Relaxed structures from a DFT study of the aqueous equilibrium [Cu(H2O)6]²⁺ + C6H4NO2⁻ ⇌ [Cu(C6H4NO2)(H2O)4]⁺ + 2 H2O; ligand, in any protonation state: picolinate

They can include metastable forms and fragments. Learned potentials proposed many of the starting structures.

A dissolved species (6 C, 1 Cu, 12 H, 1 N and 6 O atoms, charge +1, doublet), relaxed in B3LYP-D4 in a continuum of water:
26
pbc="F F F"
Cu 0.763 0.041 0.959
N -0.465 -0.097 -0.607
C -0.328 0.487 -1.801
C -1.277 0.303 -2.81
C -2.383 -0.508 -2.556
C -2.514 -1.113 -1.302
C -1.529 -0.882 -0.348
C -1.561 -1.479 1.043
O -0.565 -1.158 1.793
O -2.491 -2.215 1.39
H 0.555 1.111 -1.946
H -1.139 0.792 -3.775
H -3.14 -0.67 -3.327
H -3.362 -1.754 -1.059
O 2.133 1.279 0.058
O 2.099 -1.761 0.127
O -0.34 2.046 1.688
O 1.869 0.016 2.668
H 2.328 0.852 2.856
H 2.12 2.176 0.431
H 2.977 -1.828 0.534
H -0.597 2.597 0.933
H 0.187 2.634 2.251
H 2.278 -1.661 -0.821
H 3.048 0.967 0.163
H 1.334 -0.173 3.457

A dissolved species (6 C, 1 Cu, 10 H, 1 N and 5 O atoms, charge +1, doublet), relaxed in B3LYP-D4 in a continuum of water:
23
pbc="F F F"
Cu 0.6 -1.102 0.624
N -0.025 0.538 -0.306
C -0.094 0.753 -1.625
C -0.582 1.957 -2.136
C -1.004 2.948 -1.248
C -0.93 2.708 0.127
C -0.433 1.486 0.563
C -0.31 1.107 2.022
O 0.165 -0.074 2.235
O -0.648 1.894 2.91
H 0.245 -0.052 -2.277
H -0.625 2.104 -3.216
H -1.389 3.899 -1.622
H -1.251 3.451 0.858
O -1.326 -2.285 0.421
O 1.424 -2.555 1.772
O 1.426 -1.952 -1.033
H -1.204 -3.247 0.442
H -1.784 -2.112 -0.417
H 2.309 -2.847 1.495
H 1.511 -2.298 2.706
H 2.183 -1.461 -1.395
H 1.742 -2.862 -0.901

A dissolved species (6 C, 1 Cu, 8 H, 1 N and 4 O atoms, charge +1, doublet), relaxed in B3LYP-D4 in a continuum of water:
20
pbc="F F F"
Cu -1.15 0.859 -0.782
N 0.28 -0.251 0.017
C 1.32 -0.829 -0.597
C 2.249 -1.588 0.118
C 2.084 -1.742 1.494
C 0.992 -1.136 2.123
C 0.108 -0.394 1.349
C -1.107 0.304 1.91
O -1.814 0.942 1.033
O -1.378 0.251 3.109
H 1.409 -0.688 -1.674
H 3.086 -2.045 -0.411
H 2.797 -2.331 2.075
H 0.82 -1.23 3.195
O -2.749 1.888 -1.389
O -0.487 0.774 -2.668
H 0.413 1.112 -2.816
H -3.219 2.341 -0.667
H -1.046 1.208 -3.335
H -2.608 2.554 -2.085

A dissolved species with 12 outer waters (6 C, 1 Cu, 36 H, 1 N and 18 O atoms, charge +1, doublet), relaxed in B3LYP-D4 in a continuum of water:
62
pbc="F F F"
Cu -0.104 0.481 -0.651
N -0.847 -0.199 -2.39
C -0.718 0.364 -3.594
C -1.294 -0.21 -4.73
C -2.02 -1.393 -4.595
C -2.146 -1.974 -3.33
C -1.541 -1.344 -2.248
C -1.585 -1.895 -0.845
O -0.97 -1.189 0.036
O -2.164 -2.965 -0.607
H -0.144 1.29 -3.643
H -1.17 0.274 -5.7
H -2.482 -1.863 -5.466
H -2.699 -2.901 -3.175
O 0.656 2.158 -1.472
O 1.99 -0.807 -1.105
O -2.078 1.788 -0.212
O 0.656 0.906 1.173
H 0.869 1.847 1.392
H 0.405 2.962 -0.954
H 2.344 -0.993 -0.211
H -1.697 2.67 -0.028
H -2.49 1.494 0.63
H 1.746 -1.695 -1.475
H 1.643 2.11 -1.559
H 0.073 0.596 1.924
O 3.215 1.479 -1.899
H 2.907 0.564 -1.679
H 3.891 1.686 -1.236
O 0.086 -4.539 0.239
H 0.293 -3.965 1.007
H -0.803 -4.225 -0.022
O -0.796 0.012 3.231
H -0.56 -0.933 3.122
H -1.72 0.129 2.904
O -0.288 2.453 4.369
H 0.027 2.486 5.285
H -0.366 1.498 4.136
O 1.062 3.392 2.206
H 0.659 3.152 3.078
H 1.957 3.715 2.392
O 2.592 -1 1.622
H 2.059 -0.173 1.604
H 3.408 -0.791 2.101
O -0.443 4.088 0.076
H -0.516 5.031 -0.133
H 0.083 4.02 0.908
O -2.869 3.2 3.688
H -2.819 3.981 3.116
H -1.942 3.038 3.983
O 1.282 -3.271 -1.981
H 2.07 -3.79 -2.256
H 0.912 -3.747 -1.202
O 0.228 -2.436 2.175
H -0.24 -2.013 1.417
H 1.135 -2.067 2.115
O -3.15 0.93 2.214
H -4.042 0.554 2.259
H -3.171 1.761 2.757
O 3.526 -4.725 -2.802
H 4.305 -4.527 -2.258
H 3.794 -4.483 -3.703

A dissolved species with 12 outer waters (6 C, 1 Cu, 34 H, 1 N and 17 O atoms, charge +1, doublet), relaxed in B3LYP-D4 in a continuum of water:
59
pbc="F F F"
Cu 0.567 0.666 -0.143
N -0.025 2.199 -1.302
C 0.112 2.302 -2.628
C -0.373 3.411 -3.324
C -1.015 4.427 -2.616
C -1.155 4.307 -1.23
C -0.644 3.174 -0.608
C -0.744 2.928 0.876
O -0.206 1.834 1.279
O -1.317 3.742 1.613
H 0.62 1.479 -3.132
H -0.244 3.466 -4.406
H -1.404 5.305 -3.135
H -1.652 5.073 -0.634
O -1.293 -0.571 -0.248
O 1.549 -0.39 1.274
O 1.551 -0.229 -1.623
H -1.391 -1.426 -0.725
H -2.099 -0.022 -0.422
H 1.662 -1.372 1.117
H 1.129 -0.281 2.164
H 2.528 -0.023 -1.602
H 1.463 -1.222 -1.668
O 4.125 0.475 -1.492
H 4.22 0.598 -0.513
H 4.742 -0.236 -1.722
O 1.816 -2.999 0.847
H 2.657 -3.404 1.106
H 1.759 -3.071 -0.142
O -0.797 -3.839 1.446
H -1.17 -3.038 1.88
H 0.159 -3.636 1.351
O 0.12 0.296 3.477
H -0.093 1.085 2.929
H 0.487 0.624 4.312
O -3.826 0.607 2.335
H -3.194 -0.142 2.416
H -3.418 1.329 2.869
O 4.042 0.843 1.209
H 3.183 0.378 1.334
H 4.68 0.348 1.744
O -1.355 -3.173 -1.135
H -2.088 -3.657 -1.545
H -1.256 -3.529 -0.212
O 1.268 -2.875 -1.768
H 1.646 -3.344 -2.55
H 0.305 -3.082 -1.724
O -3.411 1.109 -0.318
H -4.213 0.871 -0.806
H -3.638 0.978 0.64
O -2.609 2.648 3.776
H -2.06 3.061 3.066
H -1.969 2.248 4.385
O -1.81 -1.38 2.322
H -1.591 -1.065 1.409
H -1.163 -0.915 2.892
O 2.437 -4.105 -3.923
H 2.246 -5.053 -4.002
H 2.149 -3.729 -4.77
